Relaxed structures: Fm-3m Ag(110) on Ia-3 Lu2O3(110)

6 cells of Ag(110) on 1 of Lu2O3(110), with [1-10] along [1-1-1]; the film is strained by +2.4% and +2.4% in the plane and −1.5% along its normal. The learned potential PET-MAD placed the film on the substrate, for up to three pairs of terminations. DFT then relaxed up to 6 Å on each side of the interface, with the rest of the substrate held and the rest of the film rigid, and the same atoms of each slab alone.

The strained slab of Fm-3m Ag(110) alone (Ag48), relaxed in r2SCAN+rVV10:
48
Lattice="8.8676 0 0 -2.9559 8.3605 0 0 0 23.04" pbc="T T F"
Ag -0.517 3.9 6.651
Ag 2.437 3.897 6.65
Ag 5.395 3.9 6.652
Ag -0.516 8.079 6.651
Ag 2.44 8.081 6.651
Ag 5.394 8.078 6.651
Ag 0.961 1.808 7.899
Ag 3.918 1.809 7.899
Ag 6.875 1.81 7.898
Ag -1.993 5.989 7.899
Ag 0.963 5.989 7.898
Ag 3.916 5.988 7.9
Ag -0.515 3.898 9.401
Ag 2.442 3.898 9.401
Ag 5.397 3.899 9.402
Ag -0.514 8.079 9.402
Ag 2.442 8.079 9.402
Ag 5.398 8.078 9.402
Ag 0.963 1.808 10.783
Ag 3.919 1.808 10.783
Ag 6.875 1.808 10.783
Ag -1.992 5.988 10.783
Ag 0.964 5.988 10.783
Ag 3.919 5.988 10.783
Ag -0.515 3.898 12.236
Ag 2.44 3.898 12.236
Ag 5.396 3.898 12.236
Ag -0.515 8.078 12.236
Ag 2.44 8.078 12.236
Ag 5.396 8.078 12.236
Ag 0.968 1.808 13.625
Ag 3.924 1.808 13.625
Ag 6.88 1.808 13.625
Ag -1.988 5.989 13.625
Ag 0.968 5.989 13.625
Ag 3.924 5.989 13.625
Ag -0.512 3.898 15.119
Ag 2.443 3.898 15.119
Ag 5.399 3.898 15.119
Ag -0.512 8.078 15.119
Ag 2.443 8.078 15.119
Ag 5.399 8.078 15.119
Ag 0.962 1.807 16.383
Ag 3.918 1.807 16.383
Ag 6.874 1.807 16.383
Ag -1.994 5.988 16.383
Ag 0.962 5.988 16.383
Ag 3.918 5.988 16.383

The interface (Ag48Lu40O60), relaxed in r2SCAN+rVV10:
148
Lattice="8.8676 0 0 -2.9559 8.3605 0 0 0 43.2" pbc="T T F"
O 4.967 0.748 7.332
O 5.231 7.742 7.334
Lu 1.667 4.94 7.406
O 3.803 4.956 7.411
O -0.438 5.33 7.5
Lu 4.214 2.812 7.598
Lu -1.708 7.018 7.618
O 1.951 2.932 7.675
O 6.278 3.157 7.725
Lu 7.052 1.133 7.778
Lu 4.241 6.384 8.912
O -0.742 8.266 8.943
O 1.949 6.173 9.072
O -0.464 2.188 9.228
Lu -1.437 4.136 9.163
Lu 1.444 8.334 9.246
O 6.373 6.112 9.341
Lu 1.635 1.945 9.544
O 6.568 0.085 9.603
O 3.904 2.103 9.588
O 3.954 5.439 10.926
Lu -1.287 7.152 10.905
O 6.369 3.146 10.953
O -0.446 5.077 11.046
Lu 7.564 1.327 11.116
Lu 1.678 5.506 11.138
O 1.973 3.367 11.206
O 0.82 0.745 11.303
O 0.807 7.6 11.289
Lu 4.249 3.291 11.354
O 3.788 8.356 12.627
Lu 7.194 4.319 12.707
O -2.252 6.504 12.712
O 3.659 1.77 12.862
Lu 1.478 2.09 12.947
Lu 4.434 6.27 12.947
O -0.704 2.41 13.032
O 2.252 6.037 13.182
Lu 1.674 8.222 13.187
O 5.079 4.185 13.267
Lu 7.586 0.906 14.517
O 2.123 3.41 14.593
O -0.832 4.946 14.601
O 0.971 0.819 14.678
Lu 4.238 2.858 14.757
Lu -1.674 7.038 14.757
O 0.449 7.459 14.836
O 5.463 1.048 14.921
O 4.941 7.134 14.913
Lu 1.282 5.364 14.997
O 5.208 4.094 16.247
O 7.896 2.046 16.332
Lu 1.282 2.229 16.327
O 2.507 6.411 16.482
Lu 4.434 0 16.567
Lu -1.478 4.18 16.567
O 3.405 1.95 16.652
Lu 4.63 6.132 16.807
O -1.985 6.315 16.802
O 0.703 4.267 16.887
Lu 4.63 2.997 18.137
O 0.971 1.226 18.221
O 0.449 7.312 18.213
O 5.463 0.901 18.299
Lu 7.586 1.322 18.378
Lu 1.674 5.503 18.378
O 6.744 3.414 18.533
O 3.788 4.951 18.541
O 4.941 7.541 18.456
Lu -1.674 7.454 18.617
Lu 4.227 0.145 19.95
O 3.668 2.323 19.944
O 0.821 4.188 19.867
O 6.618 5.941 20.114
Lu 1.481 2.089 20.154
Lu 4.436 6.276 20.167
O 2.254 6.601 20.26
O 8.164 1.863 20.431
Lu -1.268 4.028 20.422
O -0.854 8.357 20.494
O 5.077 0.792 21.84
Lu 1.703 5.113 21.766
O 5.068 7.607 21.839
O 3.924 5.016 21.869
Lu 4.263 2.887 21.999
Lu -1.683 7.008 22.042
O 2.023 2.965 22.084
O 6.404 3.286 22.151
O -0.438 5.197 22.197
Lu 7.21 1.206 22.328
O -0.673 8.293 23.367
O 2.029 6.287 23.515
Lu 4.206 6.511 23.471
O -0.348 2.303 23.698
Lu -1.413 4.192 23.749
Lu 1.735 1.848 23.804
O 6.221 5.908 23.769
Lu 1.492 8.352 23.75
O 3.874 2.139 23.981
O 6.556 0.132 24.078
Ag 6.029 1.901 25.945
Ag 0.04 6.199 26.043
Ag 6.035 6.273 26.016
Ag -0.061 1.99 26.086
Ag 2.87 6.116 26.087
Ag 3.224 2.125 26.207
Ag -1.449 4.108 27.248
Ag 1.572 0.018 27.272
Ag 1.478 4.038 27.305
Ag 4.573 4.217 27.325
Ag 4.471 8.202 27.336
Ag 1.524 8.26 27.357
Ag 5.958 2.024 28.724
Ag 0.031 1.99 28.816
Ag 0.046 6.196 28.796
Ag 3.007 6.174 28.826
Ag 6.009 6.247 28.78
Ag 3.012 2.048 28.867
Ag -1.433 4.108 30.174
Ag 1.513 4.116 30.204
Ag 4.515 4.12 30.202
Ag -1.41 8.293 30.209
Ag 1.543 8.298 30.205
Ag 4.471 8.297 30.209
Ag 0.057 2.026 31.639
Ag 3.013 2.026 31.639
Ag 5.968 2.026 31.639
Ag 0.057 6.206 31.639
Ag 3.013 6.206 31.639
Ag 5.968 6.206 31.639
Ag -1.416 4.116 33.028
Ag 1.54 4.116 33.028
Ag 4.496 4.116 33.028
Ag -1.416 8.296 33.028
Ag 1.54 8.296 33.028
Ag 4.496 8.296 33.028
Ag 0.06 2.025 34.522
Ag 3.016 2.025 34.522
Ag 5.971 2.025 34.522
Ag 0.06 6.206 34.522
Ag 3.016 6.206 34.522
Ag 5.971 6.206 34.522
Ag -1.422 4.115 35.785
Ag 1.534 4.115 35.785
Ag 4.49 4.115 35.785
Ag -1.422 8.296 35.785
Ag 1.534 8.296 35.785
Ag 4.49 8.296 35.785
